Relaxed structures: amorphous Al0.9Ba0.1O1.45 on GaN

The learned potential PET-MAD made the insulator by melting and quenching. DFT then relaxed each cell, the stacks only partly.

A periodic stack with two interfaces, and hydrogen caps where the channel is cut (Al46Ba5Ga120H18N120O83), relaxed in r2SCAN:
392
Lattice="9.5674 5.5237 0 -9.5674 5.5237 0 0 0 47.9293" pbc="T T T"
Ga 0.076 5.562 0.047
Ga -4.75 8.277 0.031
Ga 0.044 0.043 0.076
Ga -4.754 2.78 0.088
Ga -1.542 8.341 0.066
Ga 1.625 8.353 0.096
N 3.192 1.848 0.577
N -1.54 4.587 0.556
N 1.615 4.586 0.639
N 7.973 4.647 0.63
N 3.203 7.348 0.613
N 6.393 7.355 0.636
N -0.014 1.842 0.709
N -4.704 4.628 0.654
N 4.793 4.578 0.672
N -7.918 4.67 0.703
N -3.131 7.386 0.658
N 0.041 7.41 0.702
Ga -3.18 1.839 2.591
Ga -0.002 1.846 2.615
Ga 3.18 1.842 2.554
Ga -7.963 4.62 2.625
Ga -4.775 4.613 2.6
Ga -1.59 4.595 2.566
Ga 1.598 4.593 2.584
Ga 4.784 4.599 2.608
Ga 7.97 4.613 2.596
Ga -3.184 7.368 2.606
Ga 0.005 7.371 2.629
Ga 3.189 7.356 2.594
N 0 0 3.237
N -4.784 2.762 3.237
N -1.595 2.762 3.237
N 1.595 2.762 3.237
N 4.784 2.762 3.237
N -6.378 5.524 3.237
N -3.189 5.524 3.237
N 0 5.524 3.237
N 3.189 5.524 3.237
N 6.378 5.524 3.237
N -1.595 8.286 3.237
N 1.595 8.286 3.237
Ga 0 0 5.194
Ga -4.784 2.762 5.194
Ga -1.595 2.762 5.194
Ga 1.595 2.762 5.194
Ga 4.784 2.762 5.194
Ga -6.378 5.524 5.194
Ga -3.189 5.524 5.194
Ga 0 5.524 5.194
Ga 3.189 5.524 5.194
Ga 6.378 5.524 5.194
Ga -1.595 8.286 5.194
Ga 1.595 8.286 5.194
N -3.189 1.841 5.834
N 0 1.841 5.834
N 3.189 1.841 5.834
N -7.973 4.603 5.834
N -4.784 4.603 5.834
N -1.595 4.603 5.834
N 1.595 4.603 5.834
N 4.784 4.603 5.834
N 7.973 4.603 5.834
N -3.189 7.365 5.834
N 0 7.365 5.834
N 3.189 7.365 5.834
Ga -3.189 1.841 7.791
Ga 0 1.841 7.791
Ga 3.189 1.841 7.791
Ga -7.973 4.603 7.791
Ga -4.784 4.603 7.791
Ga -1.595 4.603 7.791
Ga 1.595 4.603 7.791
Ga 4.784 4.603 7.791
Ga 7.973 4.603 7.791
Ga -3.189 7.365 7.791
Ga 0 7.365 7.791
Ga 3.189 7.365 7.791
N 0 0 8.432
N -4.784 2.762 8.432
N -1.595 2.762 8.432
N 1.595 2.762 8.432
N 4.784 2.762 8.432
N -6.378 5.524 8.432
N -3.189 5.524 8.432
N 0 5.524 8.432
N 3.189 5.524 8.432
N 6.378 5.524 8.432
N -1.595 8.286 8.432
N 1.595 8.286 8.432
Ga 0 0 10.389
Ga -4.784 2.762 10.389
Ga -1.595 2.762 10.389
Ga 1.595 2.762 10.389
Ga 4.784 2.762 10.389
Ga -6.378 5.524 10.389
Ga -3.189 5.524 10.389
Ga 0 5.524 10.389
Ga 3.189 5.524 10.389
Ga 6.378 5.524 10.389
Ga -1.595 8.286 10.389
Ga 1.595 8.286 10.389
N -3.189 1.841 11.029
N 0 1.841 11.029
N 3.189 1.841 11.029
N -7.973 4.603 11.029
N -4.784 4.603 11.029
N -1.595 4.603 11.029
N 1.595 4.603 11.029
N 4.784 4.603 11.029
N 7.973 4.603 11.029
N -3.189 7.365 11.029
N 0 7.365 11.029
N 3.189 7.365 11.029
H -3.189 1.841 12.049
H 0 1.841 12.049
H 3.189 1.841 12.049
H -7.973 4.603 12.049
H -1.595 4.603 12.049
H 4.784 4.603 12.049
H -3.189 7.365 12.049
H 0 7.365 12.049
H 3.189 7.365 12.049
H -3.189 1.841 16.009
H 0 1.841 16.009
H 3.189 1.841 16.009
H -7.973 4.603 16.009
H -1.595 4.603 16.009
H 4.784 4.603 16.009
H -3.189 7.365 16.009
H 0 7.365 16.009
H 3.189 7.365 16.009
N -3.189 1.841 17.029
N 0 1.841 17.029
N 3.189 1.841 17.029
N -7.973 4.603 17.029
N -4.784 4.603 17.029
N -1.595 4.603 17.029
N 1.595 4.603 17.029
N 4.784 4.603 17.029
N 7.973 4.603 17.029
N -3.189 7.365 17.029
N 0 7.365 17.029
N 3.189 7.365 17.029
Ga 0 0 17.669
Ga -4.784 2.762 17.669
Ga -1.595 2.762 17.669
Ga 1.595 2.762 17.669
Ga 4.784 2.762 17.669
Ga -6.378 5.524 17.669
Ga -3.189 5.524 17.669
Ga 0 5.524 17.669
Ga 3.189 5.524 17.669
Ga 6.378 5.524 17.669
Ga -1.595 8.286 17.669
Ga 1.595 8.286 17.669
N 0 0 19.626
N -4.784 2.762 19.626
N -1.595 2.762 19.626
N 1.595 2.762 19.626
N 4.784 2.762 19.626
N -6.378 5.524 19.626
N -3.189 5.524 19.626
N 0 5.524 19.626
N 3.189 5.524 19.626
N 6.378 5.524 19.626
N -1.595 8.286 19.626
N 1.595 8.286 19.626
Ga -3.189 1.841 20.266
Ga 0 1.841 20.266
Ga 3.189 1.841 20.266
Ga -7.973 4.603 20.266
Ga -4.784 4.603 20.266
Ga -1.595 4.603 20.266
Ga 1.595 4.603 20.266
Ga 4.784 4.603 20.266
Ga 7.973 4.603 20.266
Ga -3.189 7.365 20.266
Ga 0 7.365 20.266
Ga 3.189 7.365 20.266
N -3.189 1.841 22.223
N 0 1.841 22.223
N 3.189 1.841 22.223
N -7.973 4.603 22.223
N -4.784 4.603 22.223
N -1.595 4.603 22.223
N 1.595 4.603 22.223
N 4.784 4.603 22.223
N 7.973 4.603 22.223
N -3.189 7.365 22.223
N 0 7.365 22.223
N 3.189 7.365 22.223
Ga 0 0 22.863
Ga -4.784 2.762 22.863
Ga -1.595 2.762 22.863
Ga 1.595 2.762 22.863
Ga 4.784 2.762 22.863
Ga -6.378 5.524 22.863
Ga -3.189 5.524 22.863
Ga 0 5.524 22.863
Ga 3.189 5.524 22.863
Ga 6.378 5.524 22.863
Ga -1.595 8.286 22.863
Ga 1.595 8.286 22.863
N 0 0 24.82
N -4.784 2.762 24.82
N -1.595 2.762 24.82
N 1.595 2.762 24.82
N 4.784 2.762 24.82
N -6.378 5.524 24.82
N -3.189 5.524 24.82
N 0 5.524 24.82
N 3.189 5.524 24.82
N 6.378 5.524 24.82
N -1.595 8.286 24.82
N 1.595 8.286 24.82
Ga 3.179 1.842 25.428
Ga -3.192 7.346 25.446
Ga 0.001 1.839 25.468
Ga -3.204 1.854 25.479
Ga -7.979 4.612 25.459
Ga -4.778 4.603 25.498
Ga -1.597 4.606 25.47
Ga 1.606 4.603 25.479
Ga 4.784 4.606 25.465
Ga 7.968 4.611 25.456
Ga -0.005 7.359 25.454
Ga 3.184 7.357 25.499
N 3.154 1.845 27.333
N -0.032 1.823 27.409
N -3.268 1.889 27.445
N -8.005 4.631 27.411
N -1.601 4.594 27.401
N 1.625 4.602 27.401
N 4.803 4.584 27.403
N 7.936 4.614 27.395
N -3.21 7.293 27.379
N -0.057 7.362 27.408
N -4.802 4.609 27.47
N 3.119 7.351 27.467
Ga -4.811 8.246 27.919
Ga -1.678 8.272 27.95
Ga -1.616 2.76 27.994
Ga 0.034 5.505 28.047
Ga -6.399 5.576 27.998
Ga 6.346 5.556 28.039
Ga 1.503 8.293 27.995
Ga 1.565 2.775 28.077
Ga 9.527 5.531 28.078
Ga -3.18 5.48 28.153
Ga 3.195 5.475 28.169
Ga 4.679 8.301 28.153
O -4.795 7.766 29.708
O 1.753 2.53 29.823
O 0.084 5.303 29.822
O -1.888 8.392 29.818
O 1.154 8.769 29.825
O -1.466 2.707 29.884
O 3.596 5.356 29.905
O 9.081 5.387 29.943
O -6.524 5.604 29.907
O 6.383 5.936 29.885
O -2.832 5.222 29.975
O 4.104 8.518 29.951
Al 3.161 1.841 30.499
Al -1.232 4.419 30.461
Al 2.647 9.501 30.451
Al -1.654 1.074 30.629
Al -0.45 9.197 30.584
Al -3.387 8.077 30.767
Al 4.994 5.374 30.897
O 5.622 3.942 31.678
Al 4.477 8.281 31.73
Al -3.136 5.278 31.867
O 3.414 2.534 32.078
O -1.442 4.859 32.124
O -3.632 6.943 32.089
O 2.809 8.894 32.086
O 4.649 6.584 32.18
O -0.607 8.676 32.177
O -1.817 1.049 32.289
O -4.079 3.948 32.325
O -7.706 5.895 32.693
Ba 0.808 5.574 33.195
Al -4.639 8.304 33.166
Al 2.365 1.913 33.346
Al -7.254 4.418 33.411
Al -1.316 8.607 33.745
Al 4.495 6.094 33.897
O 1.267 3.077 34.022
Al 7.755 6.312 33.959
O -3.065 8.582 34.091
O 4.356 4.352 34.167
O -5.722 7.234 34.407
O -1.07 10.271 34.437
O 3.259 7.057 34.567
O -0.738 7.199 34.593
O -5.998 4.438 34.72
O 6.109 6.085 34.671
O 1.287 9.125 34.668
O -1.1 1.868 35.079
Al 5.906 4.328 35.145
Al 0.529 2.331 35.43
Al -6.24 6.005 35.548
O -8.108 6.253 35.505
Al 2.79 8.455 35.454
Al 0.324 10.363 35.557
Al -0.935 6.61 36.185
O -2.269 5.495 36.529
O 6.197 4.047 36.812
Ba -2.661 2.919 36.885
O 0.408 3.181 36.902
O 0.573 6.053 36.867
O 2.877 8.593 37.148
O -0.322 9.973 37.085
O -5.853 5.929 37.211
Al -1.832 9.355 37.627
O -1.466 7.603 37.706
Al 0.527 4.603 37.834
Al -6.088 4.415 38.116
Al -2.276 6.055 38.203
Ba 4.21 2.667 38.478
O -4.518 3.969 38.751
O -1.097 4.783 38.783
Ba 1.085 7.78 39.025
O 1.726 4.576 39.109
O -1.763 2.002 39.285
O -7.357 4.547 39.345
O 7.503 4.501 39.261
O -3.506 6.453 39.32
O 2.244 1.929 39.959
Al -1.44 3.553 40.036
Al -4.093 4.98 40.116
Al 8.113 6.021 40.051
Al 1.565 3.465 40.445
Al -7.481 5.82 40.517
Al -2.709 9.374 40.817
O 0.099 0.356 40.889
O 5.195 3.446 41.031
O -2.764 4.211 40.98
O -0.072 3.443 41.125
O -5.503 5.381 41.083
O 7.021 5.573 41.442
O -1.486 8.386 41.44
O 2.579 3.813 41.882
O 1.195 7.516 41.875
O -7.553 5.81 42.424
Al 4.285 3.759 42.451
Al 0.305 0.681 42.607
Al -0.415 7.824 42.596
Al -5.86 5.402 42.767
Al 6.807 5.846 43.141
Ba -1.634 4.187 43.181
Al 2.04 8.211 43.192
Al 1.827 3.413 43.466
O 0.573 2.145 43.647
O -6.23 3.855 43.617
O 5.462 4.689 43.588
O -4.671 6.222 43.709
O -1.193 6.741 43.747
O 8.522 5.858 43.772
O 6.266 7.379 43.771
O 0.465 8.971 43.796
O 1.018 4.823 43.966
O 3.508 3.315 44.062
O 2.576 7.236 44.567
Al 1.74 5.791 45.149
Al -0.17 1.576 45.234
Al 4.6 4.272 45.18
Al 3.352 8.937 45.341
Al -4.576 6.502 45.37
Al -1.303 6.756 45.436
Al 0.185 9.418 45.444
Al 6.148 7.236 45.461
O -1.764 2.241 46.038
O -2.873 6.004 46.045
O 0.991 2.586 46.145
O 3.148 5.098 46.089
O -5.791 5.325 46.089
O -9.531 5.513 46.133
O 5.866 5.563 46.093
O -4.588 8.206 46.095
O 4.827 8.259 46.131
O -1.149 8.405 46.135
O 0.196 6.014 46.167
O 1.751 8.921 46.243
Ga 1.547 2.745 47.832
Ga -1.553 2.709 47.878
Ga -6.319 5.524 47.878
Ga 3.217 5.47 47.921
Ga 6.344 5.505 47.913
Ga -3.11 5.557 47.913

A periodic stack with two interfaces, and hydrogen caps where the channel is cut (Al46Ba5Ga120H18N120O83), relaxed in r2SCAN:
392
Lattice="9.5674 5.5237 0 -9.5674 5.5237 0 0 0 48.1209" pbc="T T T"
Ga -1.548 2.718 0.019
Ga 4.78 2.837 0.005
Ga 6.394 5.511 0.047
Ga -0.05 5.558 -0.002
Ga 0.037 0.055 0.137
Ga 4.827 8.236 0.053
Ga 1.608 8.327 0.116
N -3.17 7.341 0.52
N 3.206 1.875 0.594
N -4.738 4.576 0.629
N -1.594 4.575 0.607
N 1.544 4.626 0.647
N -7.885 4.658 0.642
N 4.751 4.653 0.649
N -3.155 1.827 0.677
N 0.033 1.871 0.718
N 7.998 4.628 0.706
N -0.008 7.397 0.687
N 3.206 7.392 0.654
Ga -3.185 7.356 2.545
Ga -3.181 1.838 2.61
Ga 3.184 1.847 2.566
Ga 0.006 1.853 2.624
Ga -7.954 4.614 2.602
Ga -4.776 4.601 2.584
Ga -1.595 4.599 2.576
Ga 1.585 4.603 2.578
Ga 4.774 4.613 2.593
Ga 7.973 4.606 2.624
Ga -0.006 7.366 2.613
Ga 3.195 7.363 2.601
N 0 0 3.237
N -4.784 2.762 3.237
N -1.595 2.762 3.237
N 1.595 2.762 3.237
N 4.784 2.762 3.237
N -6.378 5.524 3.237
N -3.189 5.524 3.237
N 0 5.524 3.237
N 3.189 5.524 3.237
N 6.378 5.524 3.237
N -1.595 8.286 3.237
N 1.595 8.286 3.237
Ga 0 0 5.194
Ga -4.784 2.762 5.194
Ga -1.595 2.762 5.194
Ga 1.595 2.762 5.194
Ga 4.784 2.762 5.194
Ga -6.378 5.524 5.194
Ga -3.189 5.524 5.194
Ga 0 5.524 5.194
Ga 3.189 5.524 5.194
Ga 6.378 5.524 5.194
Ga -1.595 8.286 5.194
Ga 1.595 8.286 5.194
N -3.189 1.841 5.835
N 0 1.841 5.835
N 3.189 1.841 5.835
N -7.973 4.603 5.835
N -4.784 4.603 5.835
N -1.595 4.603 5.835
N 1.595 4.603 5.835
N 4.784 4.603 5.835
N 7.973 4.603 5.835
N -3.189 7.365 5.835
N 0 7.365 5.835
N 3.189 7.365 5.835
Ga -3.189 1.841 7.792
Ga 0 1.841 7.792
Ga 3.189 1.841 7.792
Ga -7.973 4.603 7.792
Ga -4.784 4.603 7.792
Ga -1.595 4.603 7.792
Ga 1.595 4.603 7.792
Ga 4.784 4.603 7.792
Ga 7.973 4.603 7.792
Ga -3.189 7.365 7.792
Ga 0 7.365 7.792
Ga 3.189 7.365 7.792
N 0 0 8.432
N -4.784 2.762 8.432
N -1.595 2.762 8.432
N 1.595 2.762 8.432
N 4.784 2.762 8.432
N -6.378 5.524 8.432
N -3.189 5.524 8.432
N 0 5.524 8.432
N 3.189 5.524 8.432
N 6.378 5.524 8.432
N -1.595 8.286 8.432
N 1.595 8.286 8.432
Ga 0 0 10.389
Ga -4.784 2.762 10.389
Ga -1.595 2.762 10.389
Ga 1.595 2.762 10.389
Ga 4.784 2.762 10.389
Ga -6.378 5.524 10.389
Ga -3.189 5.524 10.389
Ga 0 5.524 10.389
Ga 3.189 5.524 10.389
Ga 6.378 5.524 10.389
Ga -1.595 8.286 10.389
Ga 1.595 8.286 10.389
N -3.189 1.841 11.029
N 0 1.841 11.029
N 3.189 1.841 11.029
N -7.973 4.603 11.029
N -4.784 4.603 11.029
N -1.595 4.603 11.029
N 1.595 4.603 11.029
N 4.784 4.603 11.029
N 7.973 4.603 11.029
N -3.189 7.365 11.029
N 0 7.365 11.029
N 3.189 7.365 11.029
H -3.189 1.841 12.049
H 0 1.841 12.049
H 3.189 1.841 12.049
H -7.973 4.603 12.049
H -1.595 4.603 12.049
H 4.784 4.603 12.049
H -3.189 7.365 12.049
H 0 7.365 12.049
H 3.189 7.365 12.049
H -3.189 1.841 16.009
H 0 1.841 16.009
H 3.189 1.841 16.009
H -7.973 4.603 16.009
H -1.595 4.603 16.009
H 4.784 4.603 16.009
H -3.189 7.365 16.009
H 0 7.365 16.009
H 3.189 7.365 16.009
N -3.189 1.841 17.029
N 0 1.841 17.029
N 3.189 1.841 17.029
N -7.973 4.603 17.029
N -4.784 4.603 17.029
N -1.595 4.603 17.029
N 1.595 4.603 17.029
N 4.784 4.603 17.029
N 7.973 4.603 17.029
N -3.189 7.365 17.029
N 0 7.365 17.029
N 3.189 7.365 17.029
Ga 0 0 17.669
Ga -4.784 2.762 17.669
Ga -1.595 2.762 17.669
Ga 1.595 2.762 17.669
Ga 4.784 2.762 17.669
Ga -6.378 5.524 17.669
Ga -3.189 5.524 17.669
Ga 0 5.524 17.669
Ga 3.189 5.524 17.669
Ga 6.378 5.524 17.669
Ga -1.595 8.286 17.669
Ga 1.595 8.286 17.669
N 0 0 19.626
N -4.784 2.762 19.626
N -1.595 2.762 19.626
N 1.595 2.762 19.626
N 4.784 2.762 19.626
N -6.378 5.524 19.626
N -3.189 5.524 19.626
N 0 5.524 19.626
N 3.189 5.524 19.626
N 6.378 5.524 19.626
N -1.595 8.286 19.626
N 1.595 8.286 19.626
Ga -3.189 1.841 20.266
Ga 0 1.841 20.266
Ga 3.189 1.841 20.266
Ga -7.973 4.603 20.266
Ga -4.784 4.603 20.266
Ga -1.595 4.603 20.266
Ga 1.595 4.603 20.266
Ga 4.784 4.603 20.266
Ga 7.973 4.603 20.266
Ga -3.189 7.365 20.266
Ga 0 7.365 20.266
Ga 3.189 7.365 20.266
N -3.189 1.841 22.223
N 0 1.841 22.223
N 3.189 1.841 22.223
N -7.973 4.603 22.223
N -4.784 4.603 22.223
N -1.595 4.603 22.223
N 1.595 4.603 22.223
N 4.784 4.603 22.223
N 7.973 4.603 22.223
N -3.189 7.365 22.223
N 0 7.365 22.223
N 3.189 7.365 22.223
Ga 0 0 22.863
Ga -4.784 2.762 22.863
Ga -1.595 2.762 22.863
Ga 1.595 2.762 22.863
Ga 4.784 2.762 22.863
Ga -6.378 5.524 22.863
Ga -3.189 5.524 22.863
Ga 0 5.524 22.863
Ga 3.189 5.524 22.863
Ga 6.378 5.524 22.863
Ga -1.595 8.286 22.863
Ga 1.595 8.286 22.863
N 0 0 24.82
N -4.784 2.762 24.82
N -1.595 2.762 24.82
N 1.595 2.762 24.82
N 4.784 2.762 24.82
N -6.378 5.524 24.82
N -3.189 5.524 24.82
N 0 5.524 24.82
N 3.189 5.524 24.82
N 6.378 5.524 24.82
N -1.595 8.286 24.82
N 1.595 8.286 24.82
Ga -1.59 4.612 25.42
Ga 7.964 4.607 25.444
Ga -3.194 7.371 25.437
Ga 6.374 7.362 25.446
Ga 1.592 10.117 25.449
Ga 0.002 1.844 25.476
Ga 3.176 1.841 25.502
Ga -4.784 4.601 25.462
Ga 1.596 4.584 25.5
Ga 4.783 4.613 25.492
Ga 0.003 7.373 25.474
Ga 3.187 7.361 25.478
N -1.58 4.648 27.34
N -3.199 1.849 27.382
N -0.044 1.84 27.43
N -4.772 4.601 27.426
N 7.925 4.611 27.363
N -3.221 7.383 27.353
N -0.011 7.389 27.446
N 3.18 7.353 27.412
N 1.582 10.104 27.371
N 3.139 1.818 27.49
N 1.576 4.532 27.473
N 4.775 4.638 27.467
Ga -1.628 2.814 27.952
Ga -6.398 5.465 28.025
Ga -3.174 5.55 27.959
Ga 0.004 5.532 28.008
Ga -1.637 8.309 27.994
Ga 4.784 8.265 28.046
Ga -0.02 11.02 28.012
Ga 4.752 2.776 28.052
Ga 3.16 5.513 28.126
Ga 6.388 5.563 28.062
Ga 1.597 8.301 28.095
Ga 1.526 2.682 28.224
O -1.975 3.258 29.725
O -2.814 5.858 29.78
O -1.958 8.521 29.841
O -0.09 10.693 29.765
O -6.572 5.056 29.858
O 2.916 5.442 29.938
O -0.002 5.569 29.911
O 1.867 8.035 29.923
O -4.669 8.235 29.852
O 4.887 8.217 29.894
O 1.279 2.101 30.044
O 6.698 5.839 29.967
Al -1.555 4.823 30.543
Al -3.259 7.438 30.464
Al -1.523 10.143 30.531
Al 1.568 6.364 30.585
Al -2.982 2.046 30.718
Al 3.421 8.945 30.748
Al -7.388 6.253 30.862
Al 0.252 2.079 31.628
O -1.444 2.035 31.816
Ba 4.695 4.692 31.768
O -6.362 7.196 31.949
O -5.399 4.573 32.096
O -8.658 5.954 32.076
O 3.175 7.847 32.138
O -1.706 4.698 32.247
O -3.543 7.131 32.151
O -1.545 9.789 32.203
O -3.737 2.204 32.328
O 1.328 6.128 32.304
Al -5.003 6.227 32.595
O 0.982 3.223 32.716
Al -2.277 3.181 33.086
Al -0.079 10.277 33.097
Al -5.05 3.117 33.181
Al 1.55 4.755 33.415
Al 1.978 7.55 33.488
O 0.666 8.702 33.471
Al 2.621 2.363 33.614
O 3.16 4.081 33.631
Ba -1.479 7.098 33.753
O -3.713 3.953 34.057
O -5.555 6.761 34.189
O 8.995 5.728 34.393
O 3.44 8.048 34.547
O -1.491 2.98 34.685
O 1.31 6.025 34.712
O 1.514 2.219 35.022
Al -0.26 1.718 35.092
Al -2.977 4.037 35.679
Al -5.222 6.11 35.779
O -3.463 5.848 35.904
O -6.23 4.766 36.33
Al 3.618 8.567 36.252
Al 1.398 5.949 36.487
O -4.197 3.11 36.72
O 0.011 1.342 36.793
Al 1.802 2.346 36.857
O -6.056 7.167 36.921
O 1.345 4.155 36.959
O 2.203 7.539 36.97
O -1.865 4.001 37.108
O -0.727 9.065 37.306
O -0.088 6.19 37.439
Al -0.224 10.789 37.596
Al -0.286 4.415 37.785
Al 0.842 8.395 37.915
Al -6.77 5.662 38.017
O 1.369 10.105 38.012
Ba -2.612 7.137 38.142
Al -3.129 3.335 38.231
O 1.776 1.625 38.573
O 6.227 7.371 39.04
O -0.835 0.484 39.12
O -5.706 4.943 39.122
O -0.337 3.491 39.219
Al 0.3 1.894 39.483
O -3.07 4.637 39.469
O 0.773 7.867 39.665
O -2.003 9.076 39.978
O 3.532 6.507 40.089
Al 5.166 7 40.322
Al -4.597 4.678 40.373
Al 7.812 5.254 40.42
Al -0.51 8.602 40.676
Al 1.996 6.892 40.758
O 0.273 1.88 41.214
O -4.514 3.036 41.281
O 6.447 5.986 41.318
O 1.062 5.603 41.535
O -0.263 10.295 41.503
Ba -1.606 3.598 41.684
O -4.698 5.737 41.708
O 2.362 8.235 42.017
O -0.228 7.876 42.2
Al 0.543 0.747 42.463
O -7.54 5.311 42.551
Al 1.027 9.241 42.641
Al 4.008 8.202 42.694
Al -5.867 5.708 42.937
Al 0.171 6.303 42.856
Al 5.947 5.933 43.071
O 4.292 6.525 43.055
O -1.215 5.498 43.601
O 0.131 1.62 43.886
O -2.856 1.723 43.939
O -5.312 4.09 43.894
Ba 2.991 4.361 43.917
O 5.959 4.401 43.897
O -5.817 7.119 43.957
O 1.35 6.499 44.094
O 0.276 9.632 44.103
O -3.073 7.292 45.037
Al -1.851 5.983 45.143
Al -4.834 7.112 45.338
Al -3.129 9.238 45.415
Al -4.607 4.244 45.513
Al 0.12 1.722 45.577
Al 6.551 7.14 45.631
Al 0.07 9.524 45.728
Al 1.262 6.67 45.753
O -3.002 4.933 46.096
O -1.491 2.26 46.329
O -4.415 2.662 46.294
O 1.355 2.738 46.274
O 4.83 3.104 46.281
O 6.351 5.497 46.32
O -5.488 5.651 46.297
O -0.384 6.041 46.3
O -1.52 8.907 46.304
O -9.34 5.619 46.419
O 2.611 5.766 46.368
O 1.27 8.355 46.404
Ga -3.162 5.447 48.003
Ga 1.58 2.804 48.056
Ga 3.13 5.549 48.079
Ga -6.273 5.572 48.076
Ga -1.562 8.339 48.11
